Relaxed structures from a DFT study of a free-standing 1.14 nm thick (100) film of Rh (Fm-3m); 6 atomic layers, with 6.9 N atoms/nm² adsorbed in an ordered layer on the top face

They can include metastable forms, forms that only their symmetry keeps from distorting, and reference structures, such as a clean host or a free molecule. Many lattices were held, and may come from another functional.

A film (1 N and 12 Rh atoms), relaxed in PBEsol:
13
Lattice="2.6902 2.6902 0 -2.6902 2.6902 0 0 0 24.5" pbc="T T F"
Rh -1.245 3.929 7.706
Rh 1.445 3.929 7.696
Rh 0.1 2.584 9.495
Rh 0.1 5.275 9.495
Rh -1.245 3.931 11.383
Rh 1.445 3.931 11.383
Rh 0.1 2.587 13.28
Rh 0.1 5.278 13.28
Rh -1.245 3.934 15.095
Rh 1.445 3.934 15.126
Rh -2.59 2.59 17.099
Rh 0.101 2.591 17.099
N -1.246 1.246 17.724

A film (1 N and 12 Rh atoms), relaxed in r2SCAN:
13
Lattice="2.6902 2.6902 0 -2.6902 2.6902 0 0 0 24.5" pbc="T T F"
Rh 1.342 1.345 7.538
Rh 1.342 4.036 7.544
Rh -0.004 2.691 9.36
Rh 2.687 2.691 9.36
Rh 1.342 1.345 11.269
Rh 1.342 4.036 11.27
Rh -0.004 2.691 13.19
Rh 2.687 2.691 13.19
Rh 1.342 4.036 15.033
Rh 1.342 1.345 15.061
Rh -0.004 2.691 17.066
Rh 2.687 2.691 17.066
N 1.342 1.345 17.717
